Relaxed structures from a DFT study of the etch step (*Si)2Ge(OH)2 + H2O(g) + H2O(g) → (*Si)Ge(OH)3 + *SiH + H2O(g) (H2O breaking the Ge-Si back bond, with a second H2O as the proton's relay; once the site has reacted with 1 H2O) on Si0.5Ge0.5(100)-(2×1), with one H on each dimer atom

They can include metastable forms, forms that only their symmetry keeps from distorting, and reference structures, such as a clean host or a free molecule. Many lattices were held, and may come from another functional. Learned potentials proposed many of the starting structures, and made any amorphous part.

A slab (28 Ge, 30 H, 4 O and 28 Si atoms), relaxed in r2SCAN+rVV10 with the first 32 atoms held:
90
Lattice="11.0667 0 0 0 11.0667 0 0 0 27.5" pbc="T T F"
H 3.598 0.842 6.015
H 9.121 0.841 6.005
H 4.704 1.916 6.021
H 10.257 1.954 6.036
H 0.807 3.582 6.037
H 6.372 3.599 6.017
H 1.93 4.685 6.029
H 7.483 4.721 6.046
H 9.133 6.326 6.044
H 3.584 6.371 6
H 4.724 7.489 6.036
H 10.237 7.505 6.044
H 0.831 9.102 6.049
H 6.342 9.119 6.042
H 1.928 10.234 6.017
H 7.467 10.225 6.018
Ge 2.767 0 6.959
Ge 8.3 0 6.959
Si 0 2.767 6.959
Ge 5.533 2.767 6.959
Ge 2.767 5.533 6.959
Si 8.3 5.533 6.959
Si 0 8.3 6.959
Si 5.533 8.3 6.959
Si 1.383 1.383 8.343
Ge 6.917 1.383 8.343
Si 4.15 4.15 8.343
Ge 9.683 4.15 8.343
Si 1.383 6.917 8.343
Si 6.917 6.917 8.343
Ge 4.15 9.683 8.343
Ge 9.683 9.683 8.343
Si 2.723 2.807 9.672
Si 0.058 5.511 9.706
Ge 5.554 5.525 9.725
Ge 2.733 8.288 9.745
Si 8.254 8.306 9.691
Si 5.552 11.048 9.719
Ge 0.004 0.024 9.767
Ge 8.327 2.751 9.787
Ge 4.114 1.382 10.988
Ge 9.667 6.905 10.988
Si 1.366 4.12 11.135
Si 6.955 4.172 11.1
Si 1.365 9.672 11.113
Si 9.71 1.392 11.197
Ge 4.167 6.927 11.177
Ge 6.917 9.677 11.182
Ge 5.533 2.777 12.377
Si 8.329 5.557 12.401
Si 2.764 11.046 12.363
Si 0.022 2.727 12.548
Ge 10.981 8.306 12.457
Ge 8.337 0.042 12.646
Ge 2.752 5.511 12.573
Si 5.512 8.312 12.613
Si 1.454 1.285 13.809
Si 6.926 6.813 13.803
Si 4.096 9.787 13.843
Ge 4.21 4.093 13.936
Ge 9.645 4.176 13.868
Ge 1.326 6.974 13.929
Ge 6.818 1.461 13.97
Si 9.779 9.716 13.982
Si 4.973 0.475 15.13
Ge 3.243 2.193 15.125
Si 6.045 5.08 15.12
Ge 8.214 8.321 15.147
Ge 2.291 8.874 15.128
Si 0.557 10.612 15.121
Ge 7.766 3.334 15.209
Si 0.157 5.352 15.219
H 1.159 4.349 15.676
O 6.956 9.435 15.836
H 7.932 10.938 16.31
O 8.738 0.411 16.398
H 5.691 5.538 16.497
H 10.635 5.874 16.489
H 0.333 11.029 16.529
H 5.219 0.147 16.56
H 2.803 2.534 16.566
H 2.702 8.524 16.58
H 6.496 9.001 16.566
H 8.16 3.065 16.67
H 9.31 6.859 16.654
O 8.756 7.648 16.742
H 9.182 11.054 17.158
H 9.372 8.902 17.912
O 9.588 9.712 18.415
H 10.47 9.57 18.77

A slab (28 Ge, 28 H, 3 O and 28 Si atoms), relaxed in r2SCAN+rVV10 with the first 32 atoms held:
87
Lattice="11.0667 0 0 0 11.0667 0 0 0 27.5" pbc="T T F"
H 3.598 0.842 6.015
H 9.121 0.841 6.005
H 4.704 1.916 6.021
H 10.257 1.954 6.036
H 0.807 3.582 6.037
H 6.372 3.599 6.017
H 1.93 4.685 6.029
H 7.483 4.721 6.046
H 9.133 6.326 6.044
H 3.584 6.371 6
H 4.724 7.489 6.036
H 10.237 7.505 6.044
H 0.831 9.102 6.049
H 6.342 9.119 6.042
H 1.928 10.234 6.017
H 7.467 10.225 6.018
Ge 2.767 0 6.959
Ge 8.3 0 6.959
Si 0 2.767 6.959
Ge 5.533 2.767 6.959
Ge 2.767 5.533 6.959
Si 8.3 5.533 6.959
Si 0 8.3 6.959
Si 5.533 8.3 6.959
Si 1.383 1.383 8.343
Ge 6.917 1.383 8.343
Si 4.15 4.15 8.343
Ge 9.683 4.15 8.343
Si 1.383 6.917 8.343
Si 6.917 6.917 8.343
Ge 4.15 9.683 8.343
Ge 9.683 9.683 8.343
Si 2.721 2.808 9.671
Si 0.048 5.508 9.706
Ge 5.558 5.526 9.73
Ge 2.749 8.282 9.725
Si 8.252 8.3 9.692
Si 5.551 11.04 9.716
Ge -0.001 0.036 9.762
Ge 8.323 2.768 9.812
Ge 4.122 1.385 10.977
Ge 9.671 6.91 10.996
Si 1.354 4.114 11.132
Si 6.972 4.225 11.148
Si 1.411 9.696 11.06
Si 9.694 1.378 11.217
Ge 4.151 6.913 11.174
Ge 6.895 9.651 11.182
Ge 5.549 2.765 12.36
Ge 0.008 8.31 12.367
Si 2.771 11.057 12.36
Si 8.343 5.629 12.496
Si 0.007 2.735 12.557
Ge 2.737 5.499 12.572
Si 5.468 8.3 12.622
Ge 8.329 11.045 12.645
Si 1.424 1.267 13.804
Ge 6.818 1.418 13.945
Ge 4.168 4.028 13.903
Ge 9.669 4.202 13.905
Si 6.831 6.833 13.898
Ge 1.32 6.97 13.918
Si 9.831 9.635 13.876
Si 4.06 9.773 13.857
H 9.197 8.546 14.66
Si 4.952 0.472 15.107
Ge 3.202 2.167 15.126
Si 5.982 4.982 15.093
Ge 2.259 8.869 15.148
Si 0.51 10.59 15.087
Ge 7.766 3.299 15.176
Si 0.042 5.505 15.287
H 1.004 4.576 15.949
Ge 7.191 8.079 15.911
O 7.673 9.799 16.032
H 10.345 6.232 16.33
H 5.255 0.115 16.526
H 5.629 5.376 16.492
H 6.968 10.259 16.511
H 0.145 11.02 16.467
H 2.791 2.532 16.57
H 8.128 2.976 16.643
O 5.552 8.279 16.629
H 2.649 8.528 16.602
H 5.159 7.43 16.862
O 8.193 7.141 17.047
H 8.413 7.67 17.823

A slab (28 Ge, 28 H, 3 O and 28 Si atoms), relaxed in r2SCAN+rVV10 with the first 32 atoms held:
87
Lattice="11.0667 0 0 0 11.0667 0 0 0 27.5" pbc="T T F"
H 3.598 0.842 6.015
H 9.121 0.841 6.005
H 4.704 1.916 6.021
H 10.257 1.954 6.036
H 0.807 3.582 6.037
H 6.372 3.599 6.017
H 1.93 4.685 6.029
H 7.483 4.721 6.046
H 9.133 6.326 6.044
H 3.584 6.371 6
H 4.724 7.489 6.036
H 10.237 7.505 6.044
H 0.831 9.102 6.049
H 6.342 9.119 6.042
H 1.928 10.234 6.017
H 7.467 10.225 6.018
Ge 2.767 0 6.959
Ge 8.3 0 6.959
Si 0 2.767 6.959
Ge 5.533 2.767 6.959
Ge 2.767 5.533 6.959
Si 8.3 5.533 6.959
Si 0 8.3 6.959
Si 5.533 8.3 6.959
Si 1.383 1.383 8.343
Ge 6.917 1.383 8.343
Si 4.15 4.15 8.343
Ge 9.683 4.15 8.343
Si 1.383 6.917 8.343
Si 6.917 6.917 8.343
Ge 4.15 9.683 8.343
Ge 9.683 9.683 8.343
Si 2.723 2.81 9.671
Si 0.059 5.519 9.708
Ge 5.54 5.535 9.722
Si 8.257 8.304 9.691
Si 5.556 11.046 9.716
Ge 0.007 0.02 9.769
Ge 8.332 2.742 9.769
Ge 2.724 8.29 9.769
Ge 4.107 1.371 10.978
Ge 9.649 6.89 10.998
Si 1.381 4.139 11.133
Si 6.94 4.145 11.056
Si 9.729 1.41 11.183
Ge 4.181 6.945 11.208
Si 1.331 9.663 11.152
Ge 6.918 9.672 11.179
Ge 5.516 2.784 12.358
Si 8.295 5.503 12.355
Si 2.774 11.035 12.363
Si 0.047 2.745 12.537
Ge 10.947 8.26 12.518
Ge 8.346 0.058 12.605
Ge 2.749 5.532 12.598
Si 5.554 8.312 12.652
Si 1.512 1.336 13.788
Ge 9.667 4.191 13.834
Si 6.988 6.797 13.799
Ge 6.817 1.458 13.926
Ge 4.248 4.129 13.942
Si 4.102 9.778 13.851
Ge 1.309 6.954 13.992
Si 9.792 9.793 13.983
H 8.103 7.458 14.529
Si 4.975 0.491 15.105
Ge 3.276 2.24 15.126
Si 6.092 5.092 15.134
Ge 2.284 8.891 15.141
Si 0.602 10.685 15.076
Ge 7.791 3.327 15.159
Si 11.035 5.485 15.296
O 6.774 8.995 15.832
H 0.865 4.53 16.009
Ge 8.519 9.418 15.975
H 10.203 6.207 16.288
H 0.27 0.029 16.469
H 5.279 0.156 16.529
H 8.142 0.616 16.517
H 5.742 5.506 16.522
H 2.822 2.558 16.567
H 8.195 2.954 16.609
H 2.681 8.583 16.604
H 6.31 9.422 16.566
O 8.493 10.907 16.972
O 9.299 8.306 17.122
H 9.347 8.734 17.986

A slab (28 Ge, 28 H, 3 O and 28 Si atoms), relaxed in r2SCAN+rVV10 with the first 32 atoms held:
87
Lattice="11.0667 0 0 0 11.0667 0 0 0 27.5" pbc="T T F"
H 3.598 0.842 6.015
H 9.121 0.841 6.005
H 4.704 1.916 6.021
H 10.257 1.954 6.036
H 0.807 3.582 6.037
H 6.372 3.599 6.017
H 1.93 4.685 6.029
H 7.483 4.721 6.046
H 9.133 6.326 6.044
H 3.584 6.371 6
H 4.724 7.489 6.036
H 10.237 7.505 6.044
H 0.831 9.102 6.049
H 6.342 9.119 6.042
H 1.928 10.234 6.017
H 7.467 10.225 6.018
Ge 2.767 0 6.959
Ge 8.3 0 6.959
Si 0 2.767 6.959
Ge 5.533 2.767 6.959
Ge 2.767 5.533 6.959
Si 8.3 5.533 6.959
Si 0 8.3 6.959
Si 5.533 8.3 6.959
Si 1.383 1.383 8.343
Ge 6.917 1.383 8.343
Si 4.15 4.15 8.343
Ge 9.683 4.15 8.343
Si 1.383 6.917 8.343
Si 6.917 6.917 8.343
Ge 4.15 9.683 8.343
Ge 9.683 9.683 8.343
Si 2.723 2.81 9.671
Si 0.058 5.518 9.706
Ge 5.542 5.533 9.724
Si 8.256 8.305 9.691
Si 5.556 11.045 9.716
Ge 0.007 0.019 9.768
Ge 8.331 2.744 9.77
Ge 2.725 8.29 9.767
Ge 4.111 1.373 10.977
Ge 9.648 6.887 10.995
Si 1.379 4.14 11.133
Si 6.938 4.145 11.062
Si 1.334 9.663 11.148
Si 9.726 1.408 11.183
Ge 4.18 6.943 11.208
Ge 6.917 9.674 11.181
Ge 5.526 2.771 12.365
Si 8.293 5.509 12.36
Si 2.775 11.037 12.359
Si 0.04 2.748 12.534
Ge 10.955 8.255 12.508
Ge 8.342 0.061 12.609
Ge 2.75 5.529 12.599
Si 5.55 8.313 12.652
Si 1.511 1.342 13.78
Ge 9.656 4.186 13.837
Si 6.978 6.796 13.803
Ge 4.25 4.122 13.937
Si 4.096 9.779 13.853
Ge 6.825 1.453 13.95
Ge 1.308 6.952 13.993
Si 9.791 9.782 13.964
H 8.075 7.468 14.551
Si 4.973 0.49 15.109
Ge 3.274 2.239 15.126
Si 6.091 5.084 15.133
Ge 2.28 8.889 15.145
Si 0.599 10.683 15.053
Ge 7.79 3.318 15.178
Si 11.042 5.469 15.291
H 0.882 4.508 15.984
O 6.829 8.912 16.05
Ge 8.541 9.424 15.968
H 10.224 6.176 16.305
H 0.256 0.038 16.447
H 5.267 0.129 16.529
H 5.732 5.508 16.517
H 6.346 9.598 16.534
H 2.815 2.553 16.568
H 8.203 2.98 16.628
H 2.669 8.594 16.612
O 8.321 11.045 16.717
H 9.164 0.39 16.934
O 9.485 8.409 17.088
H 8.973 8.207 17.881

A slab (28 Ge, 28 H, 3 O and 28 Si atoms), relaxed in r2SCAN+rVV10 with the first 32 atoms held:
87
Lattice="11.0667 0 0 0 11.0667 0 0 0 27.5" pbc="T T F"
H 3.598 0.842 6.015
H 9.121 0.841 6.005
H 4.704 1.916 6.021
H 10.257 1.954 6.036
H 0.807 3.582 6.037
H 6.372 3.599 6.017
H 1.93 4.685 6.029
H 7.483 4.721 6.046
H 9.133 6.326 6.044
H 3.584 6.371 6
H 4.724 7.489 6.036
H 10.237 7.505 6.044
H 0.831 9.102 6.049
H 6.342 9.119 6.042
H 1.928 10.234 6.017
H 7.467 10.225 6.018
Ge 2.767 0 6.959
Ge 8.3 0 6.959
Si 0 2.767 6.959
Ge 5.533 2.767 6.959
Ge 2.767 5.533 6.959
Si 8.3 5.533 6.959
Si 0 8.3 6.959
Si 5.533 8.3 6.959
Si 1.383 1.383 8.343
Ge 6.917 1.383 8.343
Si 4.15 4.15 8.343
Ge 9.683 4.15 8.343
Si 1.383 6.917 8.343
Si 6.917 6.917 8.343
Ge 4.15 9.683 8.343
Ge 9.683 9.683 8.343
Si 2.723 2.81 9.671
Si 0.058 5.518 9.706
Ge 5.541 5.534 9.723
Si 8.256 8.305 9.691
Si 5.555 11.045 9.716
Ge 0.007 0.02 9.768
Ge 8.33 2.745 9.77
Ge 2.725 8.29 9.767
Ge 4.11 1.374 10.978
Ge 9.648 6.888 10.994
Si 1.379 4.139 11.133
Si 6.938 4.145 11.061
Si 1.334 9.663 11.148
Si 9.726 1.409 11.183
Ge 4.18 6.944 11.208
Ge 6.916 9.675 11.18
Ge 5.527 2.771 12.365
Si 8.293 5.51 12.359
Si 2.774 11.038 12.36
Si 0.038 2.75 12.536
Ge 10.953 8.255 12.509
Ge 8.341 0.062 12.608
Ge 2.75 5.529 12.596
Si 5.55 8.314 12.652
Si 1.509 1.342 13.782
Ge 9.654 4.19 13.837
Si 6.977 6.796 13.802
Ge 4.25 4.122 13.934
Si 4.097 9.781 13.853
Ge 6.826 1.455 13.951
Ge 1.31 6.952 13.989
Si 9.789 9.782 13.963
H 8.074 7.466 14.553
Si 4.974 0.491 15.109
Ge 3.275 2.239 15.125
Si 6.089 5.085 15.133
Ge 2.281 8.888 15.143
Si 0.598 10.68 15.053
Ge 7.79 3.321 15.179
Si 11.049 5.467 15.288
H 0.891 4.5 15.969
O 6.826 8.92 16.043
Ge 8.54 9.425 15.967
H 10.242 6.176 16.31
H 0.253 0.034 16.447
H 5.265 0.134 16.531
H 5.727 5.51 16.515
H 6.348 9.597 16.544
H 2.819 2.559 16.567
H 8.206 2.984 16.628
H 2.669 8.59 16.609
O 8.32 11.046 16.718
H 9.164 0.399 16.919
O 9.482 8.41 17.09
H 8.995 8.257 17.908

A slab (28 Ge, 28 H, 3 O and 28 Si atoms), relaxed in r2SCAN+rVV10 with the first 32 atoms held:
87
Lattice="11.0667 0 0 0 11.0667 0 0 0 27.5" pbc="T T F"
H 3.598 0.842 6.015
H 9.121 0.841 6.005
H 4.704 1.916 6.021
H 10.257 1.954 6.036
H 0.807 3.582 6.037
H 6.372 3.599 6.017
H 1.93 4.685 6.029
H 7.483 4.721 6.046
H 9.133 6.326 6.044
H 3.584 6.371 6
H 4.724 7.489 6.036
H 10.237 7.505 6.044
H 0.831 9.102 6.049
H 6.342 9.119 6.042
H 1.928 10.234 6.017
H 7.467 10.225 6.018
Ge 2.767 0 6.959
Ge 8.3 0 6.959
Si 0 2.767 6.959
Ge 5.533 2.767 6.959
Ge 2.767 5.533 6.959
Si 8.3 5.533 6.959
Si 0 8.3 6.959
Si 5.533 8.3 6.959
Si 1.383 1.383 8.343
Ge 6.917 1.383 8.343
Si 4.15 4.15 8.343
Ge 9.683 4.15 8.343
Si 1.383 6.917 8.343
Si 6.917 6.917 8.343
Ge 4.15 9.683 8.343
Ge 9.683 9.683 8.343
Si 2.721 2.807 9.671
Si 0.048 5.508 9.706
Ge 5.558 5.526 9.73
Ge 2.75 8.282 9.725
Si 8.251 8.3 9.692
Si 5.551 11.04 9.717
Ge 11.065 0.037 9.762
Ge 8.323 2.768 9.812
Ge 4.122 1.385 10.978
Ge 9.671 6.909 10.996
Si 1.354 4.115 11.13
Si 6.97 4.225 11.148
Si 1.413 9.698 11.058
Si 9.692 1.376 11.218
Ge 4.153 6.914 11.176
Ge 6.893 9.65 11.184
Ge 5.549 2.765 12.362
Ge 0.008 8.313 12.363
Si 2.771 11.057 12.362
Si 8.335 5.635 12.496
Si 0.01 2.733 12.555
Ge 2.741 5.494 12.571
Si 5.468 8.301 12.628
Ge 8.326 11.042 12.648
Si 1.424 1.267 13.806
Ge 6.813 1.412 13.946
Ge 4.167 4.025 13.906
Ge 9.657 4.194 13.894
Si 6.828 6.834 13.91
Ge 1.333 6.979 13.909
Si 9.83 9.632 13.877
Si 4.06 9.776 13.862
H 9.2 8.535 14.658
Si 4.954 0.47 15.121
Ge 3.201 2.165 15.128
Si 5.977 4.983 15.099
Si 0.507 10.59 15.088
Ge 7.757 3.297 15.173
Ge 2.26 8.873 15.154
Si 0.014 5.535 15.255
Ge 7.147 8.085 15.939
O 7.586 9.822 15.885
H 0.909 4.656 16.06
H 10.286 6.331 16.235
H 5.242 0.127 16.543
H 5.632 5.362 16.5
H 0.14 11.022 16.466
H 2.781 2.54 16.567
H 8.136 2.977 16.637
O 5.497 8.258 16.612
H 2.639 8.524 16.606
H 7.074 10.263 16.577
H 8.843 6.899 17.01
H 5.266 7.491 17.149
O 7.997 7.28 17.278

A slab (28 Ge, 28 H, 3 O and 28 Si atoms), relaxed in r2SCAN+rVV10 with the first 32 atoms held:
87
Lattice="11.0667 0 0 0 11.0667 0 0 0 27.5" pbc="T T F"
H 3.598 0.842 6.015
H 9.121 0.841 6.006
H 4.704 1.916 6.021
H 10.257 1.954 6.036
H 0.807 3.582 6.037
H 6.372 3.599 6.017
H 1.93 4.685 6.029
H 7.483 4.721 6.046
H 9.133 6.326 6.044
H 3.584 6.371 6
H 4.724 7.488 6.036
H 10.237 7.505 6.044
H 0.831 9.102 6.049
H 6.342 9.119 6.042
H 1.928 10.234 6.017
H 7.467 10.225 6.018
Ge 2.767 0 6.959
Ge 8.3 0 6.959
Si 0 2.767 6.959
Ge 5.533 2.767 6.959
Ge 2.767 5.533 6.959
Si 8.3 5.533 6.959
Si 0 8.3 6.959
Si 5.533 8.3 6.959
Si 1.383 1.383 8.343
Ge 6.917 1.383 8.343
Si 4.15 4.15 8.343
Ge 9.683 4.15 8.343
Si 1.383 6.917 8.343
Si 6.917 6.917 8.343
Ge 4.15 9.683 8.343
Ge 9.683 9.683 8.343
Si 2.723 2.81 9.672
Si 0.059 5.519 9.707
Ge 5.542 5.533 9.724
Si 8.256 8.305 9.692
Si 5.555 11.046 9.716
Ge 0.006 0.02 9.769
Ge 8.33 2.744 9.77
Ge 2.725 8.29 9.768
Ge 4.111 1.375 10.98
Ge 9.648 6.888 10.996
Si 1.38 4.14 11.134
Si 6.937 4.144 11.062
Si 1.334 9.663 11.148
Si 9.726 1.409 11.184
Ge 4.18 6.943 11.208
Ge 6.917 9.676 11.181
Ge 5.526 2.773 12.37
Si 8.292 5.509 12.359
Si 2.773 11.039 12.359
Si 0.04 2.75 12.536
Ge 10.954 8.255 12.509
Ge 8.341 0.063 12.611
Ge 2.751 5.53 12.601
Si 5.55 8.314 12.651
Si 1.511 1.343 13.782
Ge 9.655 4.189 13.837
Si 6.978 6.798 13.802
Ge 4.252 4.125 13.942
Si 4.096 9.781 13.851
Ge 6.825 1.455 13.954
Ge 1.308 6.953 13.994
Si 9.792 9.783 13.964
H 8.077 7.469 14.547
Si 4.973 0.49 15.109
Ge 3.275 2.239 15.128
Si 6.093 5.088 15.137
Ge 2.281 8.892 15.145
Si 0.599 10.684 15.054
Ge 7.791 3.321 15.181
Si 11.039 5.473 15.291
H 0.875 4.513 15.989
O 6.822 8.923 16.031
Ge 8.538 9.429 15.963
H 10.218 6.184 16.301
H 0.253 0.037 16.448
H 5.264 0.128 16.529
H 5.734 5.513 16.519
H 6.339 9.605 16.521
H 2.814 2.551 16.569
H 8.207 2.981 16.629
H 2.672 8.596 16.611
O 8.317 11.052 16.707
H 9.161 0.399 16.923
O 9.474 8.416 17.09
H 8.971 8.241 17.895

A slab (28 Ge, 28 H, 3 O and 28 Si atoms), relaxed in r2SCAN+rVV10 with the first 32 atoms held:
87
Lattice="11.0667 0 0 0 11.0667 0 0 0 27.5" pbc="T T F"
H 3.598 0.842 6.015
H 9.121 0.841 6.005
H 4.704 1.916 6.021
H 10.257 1.954 6.036
H 0.807 3.582 6.037
H 6.372 3.599 6.017
H 1.93 4.685 6.029
H 7.483 4.721 6.046
H 9.133 6.326 6.044
H 3.584 6.371 6
H 4.724 7.489 6.036
H 10.237 7.505 6.044
H 0.831 9.102 6.049
H 6.342 9.119 6.042
H 1.928 10.234 6.017
H 7.467 10.225 6.018
Ge 2.767 0 6.959
Ge 8.3 0 6.959
Si 0 2.767 6.959
Ge 5.533 2.767 6.959
Ge 2.767 5.533 6.959
Si 8.3 5.533 6.959
Si 0 8.3 6.959
Si 5.533 8.3 6.959
Si 1.383 1.383 8.343
Ge 6.917 1.383 8.343
Si 4.15 4.15 8.343
Ge 9.683 4.15 8.343
Si 1.383 6.917 8.343
Si 6.917 6.917 8.343
Ge 4.15 9.683 8.343
Ge 9.683 9.683 8.343
Si 2.721 2.808 9.671
Si 0.049 5.507 9.706
Ge 5.557 5.526 9.73
Ge 2.749 8.282 9.725
Si 8.252 8.3 9.691
Si 5.55 11.04 9.716
Ge -0.001 0.036 9.762
Ge 8.322 2.768 9.811
Ge 4.121 1.385 10.978
Ge 9.671 6.909 10.995
Si 1.355 4.114 11.132
Si 6.971 4.226 11.148
Si 1.411 9.696 11.06
Si 9.694 1.378 11.215
Ge 4.15 6.913 11.175
Ge 6.894 9.652 11.18
Ge 5.549 2.767 12.36
Ge 0.009 8.307 12.366
Si 2.77 11.057 12.36
Si 8.343 5.63 12.495
Si 0.007 2.734 12.555
Ge 2.736 5.499 12.574
Si 5.467 8.301 12.62
Ge 8.329 11.044 12.643
Si 1.424 1.268 13.804
Ge 6.819 1.418 13.942
Ge 4.168 4.029 13.905
Ge 9.668 4.201 13.901
Si 6.831 6.834 13.896
Ge 1.318 6.967 13.921
Si 9.832 9.635 13.872
Si 4.061 9.773 13.857
H 9.197 8.547 14.659
Si 4.952 0.474 15.107
Ge 3.201 2.168 15.126
Si 5.984 4.983 15.093
Ge 2.26 8.867 15.146
Si 0.511 10.589 15.085
Ge 7.766 3.299 15.172
Si 0.038 5.502 15.287
Ge 7.19 8.088 15.905
H 0.997 4.572 15.952
O 7.668 9.81 16.015
H 10.334 6.227 16.326
H 5.255 0.119 16.526
H 5.635 5.378 16.492
H 6.963 10.267 16.498
H 0.142 11.018 16.465
H 2.79 2.533 16.57
H 8.132 2.974 16.637
O 5.546 8.287 16.614
H 2.644 8.526 16.601
H 5.165 7.441 16.876
O 8.192 7.174 17.06
H 8.468 7.742 17.789
